Relaxed point defects in K2O (Fm-3m)

Each is one defect in a periodic cell, named by the atoms that it adds and removes. Nearby atoms may have rearranged, and its site needn't be the most stable one. Unless it was free, the lattice is the bulk crystal's, which may come from another functional.

N in place of one O atom (K32NO15, charge +1, atomic moments summing to 1.3 μB), relaxed in r2SCAN:
48
Lattice="-6.3645 6.3645 -6.3645 6.3645 6.3645 -6.3645 -6.3645 -6.3645 -6.3645" pbc="T T T"
K -4.667 8.06 -17.386
O -6.366 3.214 -15.941
K -11.084 1.64 -14.361
K -4.767 4.771 -14.296
K -4.767 7.96 -14.281
O -9.559 3.168 -12.746
O -3.158 3.158 -12.734
K -4.771 4.769 -11.172
K -4.772 7.955 -11.153
K -11.061 -1.632 -11.068
K -7.924 1.588 -11.139
K -4.783 1.586 -11.146
K -1.636 1.67 -11.061
K -1.594 4.806 -11.137
K -1.596 7.934 -11.136
O -9.551 -0.013 -9.55
O -3.152 -0.004 -9.575
O -6.354 3.185 -9.552
O -0.01 3.178 -9.549
O -3.21 6.367 -9.526
K -7.951 -1.58 -7.953
K -4.768 -1.57 -7.963
K -7.953 1.56 -7.961
K -4.769 1.557 -7.964
K -4.728 4.694 -8.04
K -1.581 4.777 -7.954
K 1.56 4.775 -7.961
K -1.569 7.96 -7.964
K 1.56 7.959 -7.964
K -1.592 -1.591 -7.947
K -1.593 1.597 -7.929
O -6.364 0.001 -6.366
O 0 0.001 -6.368
O -3.205 3.205 -6.367
O 3.198 3.197 -6.354
O 0 6.364 -6.366
K -4.775 -1.559 -4.775
K -1.595 -1.595 -4.821
K -4.777 1.58 -4.783
K -1.596 1.593 -4.804
K -1.558 4.77 -4.771
K 1.57 4.769 -4.771
K 4.722 4.724 -4.741
O -3.178 0.013 -3.187
O 0.003 3.151 -3.159
K -1.696 -1.695 -1.717
K -1.666 1.632 -1.668
N 0.001 0 -0.002

N in place of one O atom (K32NO15, charge +3), loosely relaxed in r2SCAN:
48
Lattice="-6.3645 6.3645 -6.3645 6.3645 6.3645 -6.3645 -6.3645 -6.3645 -6.3645" pbc="T T T"
K -4.597 8.023 -17.319
O -3.089 6.364 -15.816
K -2.164 2.477 -14.886
K -2.168 10.255 -14.889
K -7.872 4.776 -14.45
K -8.103 1.587 -14.236
K -4.735 4.848 -14.23
K -4.741 7.883 -14.23
K -4.971 1.69 -14.113
K -1.378 7.768 -14.104
O -3.179 3.294 -12.658
O -3.177 9.432 -12.658
O 0.167 6.364 -12.559
K -1.604 1.664 -11.351
K -1.601 11.064 -11.357
K -7.758 4.692 -11.315
K -4.709 -1.572 -11.082
K -7.868 -1.523 -11.105
K -7.871 1.521 -11.099
K -4.709 1.574 -11.084
K 1.603 4.747 -11.122
K -4.731 4.785 -11.068
K -4.728 7.941 -11.071
K -10.956 -1.66 -10.958
K -1.592 4.808 -10.977
K -1.591 7.919 -10.97
O -2.995 0.001 -9.697
O 0.099 3.177 -9.575
O 0.105 9.553 -9.578
O -6.301 -3.054 -9.532
O -6.304 3.056 -9.532
O -3.341 6.363 -9.361
K -1.515 1.593 -8.079
K -5.005 -4.699 -7.966
K -5.003 4.703 -7.968
K -4.607 -1.554 -7.948
K -4.612 1.555 -7.949
K -1.735 4.772 -7.879
K -7.741 -1.4 -7.743
K 1.392 4.673 -7.746
O -0.014 0.002 -6.366
O -0.011 6.364 -6.386
O -3.215 -3.187 -6.256
O -3.211 3.184 -6.262
K -1.393 1.671 -4.947
K -4.759 1.616 -4.76
O -2.394 0.002 -2.612
N -1.544 0.001 -1.638

N in place of one O atom (K32NO15, charge +2, atomic moments summing to 0.5 μB), relaxed in r2SCAN:
48
Lattice="-6.3645 6.3645 -6.3645 6.3645 6.3645 -6.3645 -6.3645 -6.3645 -6.3645" pbc="T T T"
K -11.085 1.633 -14.357
K -4.772 4.775 -14.31
O -9.555 3.173 -12.741
O -3.165 3.165 -12.738
K -4.782 1.584 -11.151
K -7.953 4.774 -11.183
K -4.775 4.77 -11.173
K -11.073 -1.626 -11.09
K -7.924 1.583 -11.145
K -1.591 4.807 -11.138
K -1.592 7.945 -11.139
K -4.775 7.953 -11.147
K -1.641 1.685 -11.048
K 1.686 1.7 -11.027
O -9.55 -0.008 -9.554
O -3.162 -0.005 -9.567
O -6.361 3.175 -9.559
O 0 9.581 -9.582
O -0.002 3.188 -9.543
O -3.201 6.369 -9.533
K -8.05 4.665 -8.075
K -4.723 4.679 -8.054
K -7.953 -1.586 -7.952
K -4.772 -1.58 -7.959
K -1.589 -1.588 -7.953
K -7.95 1.556 -7.958
K -4.773 1.556 -7.963
K 1.561 4.781 -7.955
K -1.569 7.961 -7.962
K 1.563 7.959 -7.965
K 4.71 7.991 -8.012
K -1.588 1.594 -7.929
K 1.589 1.59 -7.919
K -1.581 4.78 -7.949
O -6.364 0 -6.366
O 0 0 -6.367
O -3.198 3.198 -6.365
O 3.191 3.191 -6.361
O 0.001 6.364 -6.366
K -4.777 -1.556 -4.777
K -4.775 1.587 -4.782
K -1.591 1.59 -4.789
K -1.561 4.769 -4.771
K 1.572 4.768 -4.772
K 4.722 4.731 -4.745
O -3.178 0.008 -3.183
O 0.002 3.15 -3.154
N 0.001 0 -0.002
